Relaxed structures from a DFT study of P on C's site in SiC (P63mc)

They can include metastable forms and reference structures, such as a clean host or a free molecule. Learned potentials proposed many of the starting structures, and made any amorphous part.

A periodic cell (C47PSi48, charge +1), relaxed in r2SCAN:
96
Lattice="0 0 10.0772 9.2335 5.3309 0 0 10.6619 0" pbc="T T T"
Si 4.615 2.664 0.001
Si 0 5.334 0.001
Si 4.619 7.996 0.001
C 1.564 2.708 1.886
C 4.61 2.662 1.89
C 3.076 5.33 1.88
C 6.103 5.332 1.886
P 9.231 5.33 1.861
C 1.562 7.951 1.885
C 4.621 7.993 1.889
C 7.666 8.04 1.886
C 3.127 10.663 1.886
C 6.154 10.662 1.88
C 9.232 10.668 1.89
C 7.669 13.282 1.886
Si 3.078 1.778 2.53
Si 4.577 4.434 2.52
Si 1.548 4.476 2.52
Si 3.1 7.08 2.52
Si 6.15 7.109 2.53
Si 4.65 9.765 2.52
Si 7.68 9.808 2.52
Si 6.128 12.41 2.52
Si 9.23 12.435 2.53
Si 7.484 4.322 2.601
Si 9.23 7.346 2.601
Si 1.743 9.653 2.601
C 3.073 1.775 4.42
C 4.607 4.439 4.412
C 1.539 4.451 4.412
C 3.084 7.102 4.412
C 6.158 7.106 4.42
C 4.624 9.769 4.412
C 7.693 9.783 4.412
C 6.147 12.433 4.412
C 9.232 12.443 4.42
C -0.001 1.807 4.454
C 7.667 4.427 4.454
C 1.564 9.758 4.454
Si -0.001 0 5.024
Si 4.615 2.665 5.043
Si 0 5.333 5.043
Si 3.078 5.331 5.046
Si 4.618 7.995 5.042
Si 6.155 10.662 5.045
Si 1.552 2.685 5.055
Si 6.132 5.333 5.054
Si 1.548 7.975 5.054
Si 7.681 8.016 5.054
Si 3.101 10.664 5.054
Si 7.684 13.306 5.054
C 0 0 6.921
C 1.546 2.68 6.928
C 4.617 2.666 6.928
C 0 5.33 6.928
C 3.078 5.331 6.93
C 6.14 5.329 6.927
C 1.548 7.983 6.927
C 4.616 7.997 6.928
C 7.688 8.011 6.927
C 3.094 10.66 6.927
C 6.155 10.662 6.93
C 7.685 13.314 6.927
Si 1.564 0.903 7.518
Si 7.671 6.234 7.518
Si 0 8.857 7.517
Si 0.001 3.557 7.558
Si 3.086 3.558 7.563
Si 6.154 3.553 7.558
Si 1.54 6.211 7.562
Si 4.61 6.224 7.562
Si 3.081 8.884 7.558
Si 6.149 8.889 7.562
Si 7.695 11.542 7.562
Si 4.625 11.555 7.563
C 1.571 0.907 9.406
C 7.665 6.238 9.406
C 0.001 8.85 9.406
C 0.001 3.557 9.453
C 3.083 3.557 9.454
C 6.155 3.554 9.453
C 1.54 6.216 9.454
C 4.614 6.223 9.454
C 3.08 8.885 9.453
C 6.153 8.888 9.454
C 7.696 11.547 9.454
C 4.621 11.553 9.454
Si 0.001 0 9.786
Si 1.541 2.677 10.068
Si 3.078 5.331 10.073
Si 6.145 5.327 10.068
Si 1.548 7.99 10.068
Si 7.693 8.008 10.068
Si 3.088 10.658 10.068
Si 6.155 10.662 10.073
Si 7.686 13.32 10.068

A periodic cell (C47PSi48, charge +1), relaxed in r2SCAN:
96
Lattice="0 0 10.0772 9.2335 5.3309 0 0 10.6619 0" pbc="T T T"
Si 3.087 5.338 0.002
Si 6.158 5.332 -0.001
Si 1.542 7.986 0.002
Si 4.608 8 0.002
Si 3.078 10.663 -0.001
Si 6.149 10.668 0.002
Si 4.628 13.33 0.002
Si 7.694 13.317 0.002
C 1.567 2.681 1.838
C 7.666 8.012 1.838
C 0 10.628 1.838
C 4.622 2.668 1.887
C 0 5.326 1.891
C 3.084 5.333 1.887
C 6.159 5.332 1.892
C 1.539 7.989 1.887
C 4.611 8 1.887
C 3.074 10.663 1.891
C 6.15 10.664 1.887
C 7.695 13.32 1.887
Si 9.232 7.107 2.251
Si 1.546 4.447 2.507
Si 4.618 4.443 2.517
Si -0.001 7.103 2.517
Si 3.077 7.107 2.515
Si 6.145 7.111 2.507
Si 1.539 9.763 2.508
Si 4.613 9.774 2.517
Si 7.686 9.779 2.508
Si 3.086 12.442 2.507
Si 6.155 12.438 2.515
Si 7.692 15.093 2.507
P 0.001 1.777 4.411
C 4.623 4.446 4.411
C 1.567 4.485 4.409
C 0 7.1 4.411
C 3.078 7.107 4.406
C 6.105 7.109 4.409
C 1.563 9.727 4.409
C 4.61 9.777 4.412
C 7.667 9.817 4.409
C 3.13 12.441 4.409
C 6.156 12.438 4.406
C 7.671 15.058 4.409
Si 0.001 5.332 5.041
Si 6.155 5.329 5.041
Si 3.106 5.358 5.04
Si 1.55 7.959 5.04
Si 4.581 8.006 5.04
Si 3.08 10.661 5.042
Si 6.129 10.688 5.04
Si 4.655 13.337 5.04
Si 7.686 13.29 5.04
Si 1.753 2.788 5.125
Si 7.484 8.119 5.126
Si 0.001 10.416 5.125
C 0.002 5.331 6.924
C 3.087 5.336 6.926
C 6.156 5.33 6.923
C 1.542 7.986 6.926
C 4.609 8 6.926
C 3.08 10.661 6.924
C 6.149 10.667 6.926
C 4.627 13.331 6.926
C 7.695 13.318 6.926
C 1.568 2.681 6.97
C 7.668 8.012 6.97
C 0.001 10.629 6.97
Si 0.002 3.566 7.558
Si 3.113 3.573 7.582
Si 1.546 6.213 7.561
Si 4.622 6.226 7.562
Si 7.686 6.213 7.558
Si 0.003 8.846 7.582
Si 3.073 8.884 7.562
Si 6.125 8.904 7.582
Si 1.552 11.544 7.558
Si 7.693 11.544 7.562
Si 4.616 11.557 7.562
Si 6.165 14.214 7.562
C 0.002 3.555 9.444
C 7.696 6.219 9.444
C 1.542 11.55 9.444
C 3.104 3.568 9.454
C 1.544 6.213 9.454
C 4.624 6.226 9.454
C 0.003 8.858 9.454
C 3.073 8.887 9.454
C 6.134 8.899 9.455
C 7.694 11.544 9.454
C 4.614 11.556 9.454
C 6.165 14.217 9.454
Si 1.561 2.678 10.034
Si 7.674 8.009 10.035
Si 0.001 10.637 10.034
Si 0.001 5.329 10.076

A periodic cell (C91PSi92, charge +1), relaxed in r2SCAN:
184
Lattice="1.5389 7.9964 10.0772 10.7724 7.9964 0 -9.2335 10.6619 0" pbc="T T T"
Si -4.618 13.327 0
C 1.565 2.712 1.885
C -0.001 5.34 1.888
C 3.088 5.349 1.885
C -4.616 7.996 1.887
C -1.54 8 1.885
C 1.534 8.001 1.882
C 4.599 8.004 1.883
C 7.642 7.995 1.883
C -6.104 10.664 1.886
C -3.06 10.659 1.883
C 0.006 10.664 1.885
C 3.079 10.663 1.885
C 6.16 10.659 1.887
C 9.206 10.707 1.884
C -4.618 13.325 1.889
C -1.548 13.309 1.883
C 1.539 13.327 1.885
C 4.625 13.308 1.885
C 7.682 13.343 1.883
C -0.026 15.945 1.885
C 3.104 15.946 1.886
C -3.084 15.989 1.886
P 1.539 18.658 1.863
Si -1.561 4.482 2.516
Si 1.558 4.483 2.517
Si -3.078 7.115 2.516
Si -0.001 7.119 2.514
Si 3.07 7.12 2.514
Si 6.11 7.106 2.516
Si -4.573 9.771 2.519
Si -1.527 9.776 2.515
Si 1.541 9.775 2.512
Si 4.615 9.778 2.514
Si 7.686 9.776 2.53
Si -6.148 12.444 2.532
Si -3.079 12.429 2.518
Si 0 12.437 2.514
Si 3.078 12.437 2.514
Si 6.159 12.433 2.519
Si -4.621 15.102 2.517
Si -1.564 15.065 2.518
Si 1.539 15.092 2.529
Si 4.641 15.065 2.52
Si 10.772 10.015 2.601
Si -0.209 17.647 2.601
Si 3.287 17.648 2.602
C 1.541 4.449 4.411
C -0.002 7.112 4.408
C 3.076 7.111 4.408
C -4.609 9.773 4.414
C -1.536 9.776 4.408
C 1.54 9.777 4.406
C 4.617 9.776 4.408
C 7.695 9.771 4.421
C -6.159 12.437 4.422
C -3.079 12.436 4.412
C -0.001 12.443 4.406
C 3.077 12.443 4.407
C 6.156 12.437 4.413
C 9.225 12.445 4.409
C -4.618 15.101 4.409
C -1.545 15.097 4.413
C 1.538 15.107 4.42
C 4.62 15.097 4.414
C 7.692 15.105 4.408
C -3.085 17.768 4.409
C -0.029 17.753 4.453
C 3.105 17.753 4.454
C 1.537 20.467 4.453
Si -0.006 5.335 5.026
Si -1.544 7.998 5.026
Si 1.537 8.001 5.026
Si 4.614 7.999 5.029
Si -3.071 10.662 5.04
Si 0.001 10.668 5.025
Si 3.077 10.668 5.026
Si 6.151 10.663 5.04
Si -4.613 13.327 5.04
Si -1.541 13.321 5.04
Si 1.538 13.324 5.038
Si 4.616 13.322 5.04
Si 7.688 13.332 5.039
Si -6.149 15.996 5.029
Si -3.082 15.99 5.037
Si 6.157 15.991 5.039
Si 1.538 18.657 5.033
Si 9.217 10.678 5.061
Si -0.008 15.972 5.062
Si 3.083 15.972 5.062
Si -1.561 18.661 5.061
Si 4.637 18.662 5.063
Si 3.091 21.34 5.061
C 1.537 7.997 6.924
C -3.076 10.662 6.927
C -0.002 10.672 6.91
C 3.08 10.672 6.911
C 6.155 10.663 6.928
C -4.614 13.326 6.927
C -1.54 13.329 6.927
C 1.538 13.327 6.926
C 4.617 13.329 6.927
C 7.693 13.329 6.926
C 10.765 13.321 6.91
C -6.148 15.987 6.912
C -3.079 15.995 6.924
C -0.002 15.988 6.938
C 3.077 15.988 6.937
C 6.152 15.994 6.925
C 9.223 15.991 6.91
C -4.609 18.658 6.913
C -1.543 18.659 6.937
C 1.54 18.659 6.918
C 4.622 18.661 6.938
C -0.007 21.326 6.937
C 3.082 21.329 6.937
Si -0.026 8.9 7.512
Si 3.099 8.901 7.513
Si 1.538 11.551 7.547
Si 9.232 14.217 7.547
Si -7.695 16.855 7.513
Si -4.616 16.883 7.548
Si -1.541 11.554 7.553
Si 4.618 11.555 7.554
Si 7.689 11.554 7.562
Si -3.078 14.218 7.556
Si 0 14.212 7.562
Si 3.076 14.212 7.562
Si 6.154 14.219 7.556
Si -1.541 16.879 7.562
Si 1.538 16.88 7.559
Si 4.615 16.881 7.562
Si 7.689 16.882 7.553
Si -3.077 19.55 7.56
Si 0 19.546 7.558
Si 3.08 19.548 7.56
Si 6.161 19.547 7.563
Si 1.536 22.211 7.558
Si 4.624 22.211 7.559
C 3.106 8.903 9.404
C -1.541 11.554 9.449
C 1.538 11.553 9.446
C -3.079 14.218 9.449
C 6.155 14.218 9.45
C 9.231 14.214 9.445
C -4.616 16.882 9.447
C 7.69 16.882 9.449
C 10.741 16.898 9.403
C 0.003 19.545 9.448
C 3.077 24.843 9.403
C 4.618 11.554 9.45
C -0.001 14.216 9.454
C 3.077 14.216 9.453
C -1.54 16.881 9.453
C 1.537 16.885 9.45
C 4.615 16.883 9.451
C -3.075 19.548 9.453
C 3.078 19.549 9.451
C 6.159 19.546 9.454
C -1.543 22.212 9.454
C 1.536 22.209 9.451
C 4.621 22.209 9.452
Si 1.538 7.997 9.788
Si -0.003 10.675 10.063
Si 3.079 10.676 10.063
Si -1.542 13.333 10.073
Si 1.538 13.332 10.075
Si 4.618 13.334 10.074
Si 7.689 13.326 10.073
Si -3.075 15.992 10.074
Si 0 15.994 10.075
Si 3.075 15.995 10.072
Si 6.148 15.995 10.073
Si 9.219 15.987 10.062
Si -4.605 18.654 10.066
Si -1.533 18.657 10.074
Si 1.541 18.659 10.075
Si 4.617 18.659 10.074
Si 7.695 18.658 10.075
Si -0.004 21.319 10.073
Si 3.078 21.324 10.074
Si 6.161 21.319 10.075
Si 1.527 23.981 10.064
Si 4.627 23.981 10.065

A periodic cell (C47PSi48, charge +1), relaxed in HSE06:
96
Lattice="0 0 10.0772 9.2335 5.3309 0 0 10.6619 0" pbc="T T T"
Si 4.615 2.664 0.001
Si 0 5.334 0.001
Si 4.619 7.996 0.001
C 1.564 2.708 1.886
C 4.61 2.662 1.89
C 3.076 5.33 1.88
C 6.103 5.332 1.886
P 9.231 5.33 1.861
C 1.562 7.951 1.885
C 4.621 7.993 1.889
C 7.666 8.04 1.886
C 3.127 10.663 1.886
C 6.154 10.662 1.88
C 9.232 10.668 1.89
C 7.669 13.282 1.886
Si 3.078 1.778 2.53
Si 4.577 4.434 2.52
Si 1.548 4.476 2.52
Si 3.1 7.08 2.52
Si 6.15 7.109 2.53
Si 4.65 9.765 2.52
Si 7.68 9.808 2.52
Si 6.128 12.41 2.52
Si 9.23 12.435 2.53
Si 7.484 4.322 2.601
Si 9.23 7.346 2.601
Si 1.743 9.653 2.601
C 3.073 1.775 4.42
C 4.607 4.439 4.412
C 1.539 4.451 4.412
C 3.084 7.102 4.412
C 6.158 7.106 4.42
C 4.624 9.769 4.412
C 7.693 9.783 4.412
C 6.147 12.433 4.412
C 9.232 12.443 4.42
C -0.001 1.807 4.454
C 7.667 4.427 4.454
C 1.564 9.758 4.454
Si -0.001 0 5.024
Si 4.615 2.665 5.043
Si 0 5.333 5.043
Si 3.078 5.331 5.046
Si 4.618 7.995 5.042
Si 6.155 10.662 5.045
Si 1.552 2.685 5.055
Si 6.132 5.333 5.054
Si 1.548 7.975 5.054
Si 7.681 8.016 5.054
Si 3.101 10.664 5.054
Si 7.684 13.306 5.054
C 0 0 6.921
C 1.546 2.68 6.928
C 4.617 2.666 6.928
C 0 5.33 6.928
C 3.078 5.331 6.93
C 6.14 5.329 6.927
C 1.548 7.983 6.927
C 4.616 7.997 6.928
C 7.688 8.011 6.927
C 3.094 10.66 6.927
C 6.155 10.662 6.93
C 7.685 13.314 6.927
Si 1.564 0.903 7.518
Si 7.671 6.234 7.518
Si 0 8.857 7.517
Si 0.001 3.557 7.558
Si 3.086 3.558 7.563
Si 6.154 3.553 7.558
Si 1.54 6.211 7.562
Si 4.61 6.224 7.562
Si 3.081 8.884 7.558
Si 6.149 8.889 7.562
Si 7.695 11.542 7.562
Si 4.625 11.555 7.563
C 1.571 0.907 9.406
C 7.665 6.238 9.406
C 0.001 8.85 9.406
C 0.001 3.557 9.453
C 3.083 3.557 9.454
C 6.155 3.554 9.453
C 1.54 6.216 9.454
C 4.614 6.223 9.454
C 3.08 8.885 9.453
C 6.153 8.888 9.454
C 7.696 11.547 9.454
C 4.621 11.553 9.454
Si 0.001 0 9.786
Si 1.541 2.677 10.068
Si 3.078 5.331 10.073
Si 6.145 5.327 10.068
Si 1.548 7.99 10.068
Si 7.693 8.008 10.068
Si 3.088 10.658 10.068
Si 6.155 10.662 10.073
Si 7.686 13.32 10.068

A periodic cell (C47PSi48, net moment 1 μB), relaxed in HSE06:
96
Lattice="0 0 10.0772 9.2335 5.3309 0 0 10.6619 0" pbc="T T T"
Si 4.612 2.663 0.007
Si 0 5.341 0.007
Si 3.081 5.333 0.002
Si 4.626 7.992 0.007
Si 6.159 10.663 0.002
P 0.003 0.001 1.884
C 1.565 2.71 1.887
C 4.612 2.662 1.89
C 0 5.336 1.891
C 3.078 5.33 1.887
C 6.105 5.333 1.886
C 1.563 7.949 1.884
C 4.621 7.994 1.892
C 7.666 8.04 1.884
C 3.129 10.662 1.886
C 6.155 10.662 1.887
C 7.671 13.283 1.887
Si 3.079 1.777 2.513
Si 4.586 4.429 2.518
Si 1.542 4.473 2.523
Si 0 7.103 2.513
Si 3.096 7.088 2.518
Si 6.152 7.109 2.513
Si 4.643 9.762 2.523
Si 7.686 9.8 2.517
Si 6.127 12.419 2.519
Si 7.473 4.316 2.602
Si 9.227 7.367 2.601
Si 1.762 9.639 2.6
C 3.072 1.774 4.411
C 4.605 4.439 4.412
C 1.538 4.451 4.415
C 3.083 7.099 4.412
C 6.158 7.106 4.411
C 1.564 9.756 4.45
C 4.623 9.769 4.415
C 7.689 9.784 4.412
C 6.146 12.431 4.412
C 9.232 12.443 4.412
C 7.664 4.426 4.453
C 9.231 7.139 4.451
Si 1.549 2.683 5.049
Si 4.613 2.664 5.035
Si 3.076 5.33 5.043
Si 6.131 5.332 5.048
Si 9.231 5.33 5.02
Si 1.548 7.975 5.048
Si 4.617 7.993 5.037
Si 7.681 8.015 5.048
Si 3.098 10.663 5.048
Si 6.153 10.661 5.043
Si 9.231 10.665 5.037
Si 7.683 13.307 5.049
C 1.543 2.677 6.925
C 4.615 2.665 6.925
C 3.074 5.329 6.929
C 6.138 5.33 6.924
C 9.23 5.329 6.917
C 1.545 7.984 6.924
C 4.615 7.995 6.926
C 7.687 8.009 6.924
C 3.089 10.66 6.924
C 6.151 10.66 6.929
C 9.23 10.661 6.926
C 7.684 13.313 6.924
Si 1.56 0.901 7.523
Si 7.672 6.231 7.523
Si 9.232 14.19 7.523
Si 0 3.557 7.561
Si 3.083 3.559 7.564
Si 6.153 3.553 7.561
Si 1.54 6.211 7.564
Si 4.608 6.222 7.564
Si 3.081 8.883 7.561
Si 6.149 8.89 7.564
Si 7.692 11.542 7.564
Si 4.624 11.552 7.565
C 1.569 0.906 9.408
C 7.673 6.237 9.409
C 0.005 8.858 9.408
C 0.004 3.559 9.456
C 3.085 3.56 9.454
C 6.159 3.556 9.456
C 1.545 6.216 9.454
C 4.615 6.222 9.452
C 3.085 8.886 9.455
C 6.156 8.892 9.453
C 7.696 11.548 9.452
C 4.626 11.553 9.454
Si 0.004 0.002 9.81
Si 1.547 2.674 10.074
Si 6.146 5.335 10.073
Si 1.545 7.989 10.074
Si 7.69 8.007 10.074
Si 3.088 10.664 10.074
Si 7.693 13.317 10.073

A periodic cell (C47PSi48, charge +1), relaxed in DD-RSH-CAM:
96
Lattice="0 0 10.0772 9.2335 5.3309 0 0 10.6619 0" pbc="T T T"
Si 4.615 2.664 0.001
Si 0 5.334 0.001
Si 4.619 7.996 0.001
C 1.564 2.708 1.886
C 4.61 2.662 1.89
C 3.076 5.33 1.88
C 6.103 5.332 1.886
P 9.231 5.33 1.861
C 1.562 7.951 1.885
C 4.621 7.993 1.889
C 7.666 8.04 1.886
C 3.127 10.663 1.886
C 6.154 10.662 1.88
C 9.232 10.668 1.89
C 7.669 13.282 1.886
Si 3.078 1.778 2.53
Si 4.577 4.434 2.52
Si 1.548 4.476 2.52
Si 3.1 7.08 2.52
Si 6.15 7.109 2.53
Si 4.65 9.765 2.52
Si 7.68 9.808 2.52
Si 6.128 12.41 2.52
Si 9.23 12.435 2.53
Si 7.484 4.322 2.601
Si 9.23 7.346 2.601
Si 1.743 9.653 2.601
C 3.073 1.775 4.42
C 4.607 4.439 4.412
C 1.539 4.451 4.412
C 3.084 7.102 4.412
C 6.158 7.106 4.42
C 4.624 9.769 4.412
C 7.693 9.783 4.412
C 6.147 12.433 4.412
C 9.232 12.443 4.42
C -0.001 1.807 4.454
C 7.667 4.427 4.454
C 1.564 9.758 4.454
Si -0.001 0 5.024
Si 4.615 2.665 5.043
Si 0 5.333 5.043
Si 3.078 5.331 5.046
Si 4.618 7.995 5.042
Si 6.155 10.662 5.045
Si 1.552 2.685 5.055
Si 6.132 5.333 5.054
Si 1.548 7.975 5.054
Si 7.681 8.016 5.054
Si 3.101 10.664 5.054
Si 7.684 13.306 5.054
C 0 0 6.921
C 1.546 2.68 6.928
C 4.617 2.666 6.928
C 0 5.33 6.928
C 3.078 5.331 6.93
C 6.14 5.329 6.927
C 1.548 7.983 6.927
C 4.616 7.997 6.928
C 7.688 8.011 6.927
C 3.094 10.66 6.927
C 6.155 10.662 6.93
C 7.685 13.314 6.927
Si 1.564 0.903 7.518
Si 7.671 6.234 7.518
Si 0 8.857 7.517
Si 0.001 3.557 7.558
Si 3.086 3.558 7.563
Si 6.154 3.553 7.558
Si 1.54 6.211 7.562
Si 4.61 6.224 7.562
Si 3.081 8.884 7.558
Si 6.149 8.889 7.562
Si 7.695 11.542 7.562
Si 4.625 11.555 7.563
C 1.571 0.907 9.406
C 7.665 6.238 9.406
C 0.001 8.85 9.406
C 0.001 3.557 9.453
C 3.083 3.557 9.454
C 6.155 3.554 9.453
C 1.54 6.216 9.454
C 4.614 6.223 9.454
C 3.08 8.885 9.453
C 6.153 8.888 9.454
C 7.696 11.547 9.454
C 4.621 11.553 9.454
Si 0.001 0 9.786
Si 1.541 2.677 10.068
Si 3.078 5.331 10.073
Si 6.145 5.327 10.068
Si 1.548 7.99 10.068
Si 7.693 8.008 10.068
Si 3.088 10.658 10.068
Si 6.155 10.662 10.073
Si 7.686 13.32 10.068

A periodic cell (C47PSi48, net moment 1 μB), relaxed in DD-RSH-CAM:
96
Lattice="0 0 10.0772 9.2335 5.3309 0 0 10.6619 0" pbc="T T T"
Si 4.612 2.663 0.006
Si 0 5.341 0.006
Si 3.081 5.333 0.001
Si 4.626 7.992 0.006
Si 6.159 10.663 0.001
P 0.002 0.001 1.883
C 1.565 2.71 1.887
C 4.611 2.662 1.89
C 0 5.336 1.891
C 3.078 5.33 1.887
C 6.105 5.333 1.886
C 1.563 7.948 1.884
C 4.621 7.994 1.891
C 7.665 8.04 1.884
C 3.13 10.662 1.886
C 6.154 10.662 1.887
C 7.671 13.282 1.887
Si 3.079 1.777 2.514
Si 4.585 4.429 2.518
Si 1.542 4.473 2.523
Si -0.001 7.103 2.515
Si 3.096 7.087 2.519
Si 6.152 7.109 2.514
Si 4.644 9.762 2.523
Si 7.686 9.8 2.517
Si 6.127 12.419 2.519
Si 7.472 4.315 2.603
Si 9.227 7.367 2.601
Si 1.761 9.639 2.6
C 3.072 1.774 4.412
C 4.605 4.44 4.412
C 1.538 4.451 4.415
C 3.084 7.099 4.412
C 6.158 7.106 4.412
C 4.623 9.769 4.415
C 7.69 9.784 4.412
C 6.147 12.431 4.412
C 9.232 12.443 4.412
C 7.664 4.426 4.454
C 9.232 7.14 4.451
C 1.565 9.756 4.451
Si 1.55 2.683 5.049
Si 4.614 2.664 5.035
Si 3.076 5.33 5.043
Si 6.132 5.332 5.048
Si 9.232 5.33 5.019
Si 1.549 7.975 5.048
Si 4.618 7.994 5.037
Si 7.681 8.016 5.048
Si 3.098 10.663 5.049
Si 6.154 10.661 5.043
Si 9.231 10.665 5.037
Si 7.683 13.307 5.049
C 1.543 2.677 6.925
C 4.615 2.665 6.926
C 3.073 5.329 6.929
C 6.138 5.329 6.924
C 9.229 5.329 6.917
C 1.545 7.984 6.924
C 4.614 7.994 6.926
C 7.686 8.009 6.924
C 3.089 10.66 6.925
C 6.151 10.66 6.929
C 9.23 10.661 6.926
C 7.684 13.313 6.924
Si 1.56 0.901 7.522
Si 7.671 6.231 7.522
Si 9.232 14.19 7.522
Si 0 3.557 7.561
Si 3.083 3.559 7.564
Si 6.153 3.552 7.56
Si 1.539 6.211 7.564
Si 4.607 6.221 7.564
Si 3.081 8.883 7.561
Si 6.148 8.89 7.564
Si 7.691 11.542 7.564
Si 4.623 11.552 7.565
C 1.57 0.907 9.408
C 7.673 6.238 9.408
C 0.005 8.857 9.408
C 0.005 3.56 9.455
C 3.085 3.56 9.454
C 6.159 3.556 9.456
C 1.545 6.217 9.454
C 4.615 6.222 9.453
C 3.085 8.886 9.455
C 6.157 8.892 9.453
C 7.696 11.548 9.453
C 4.625 11.553 9.454
Si 0.004 0.002 9.808
Si 1.546 2.674 10.073
Si 6.146 5.334 10.073
Si 1.545 7.989 10.073
Si 7.691 8.007 10.073
Si 3.088 10.664 10.073
Si 7.693 13.318 10.073
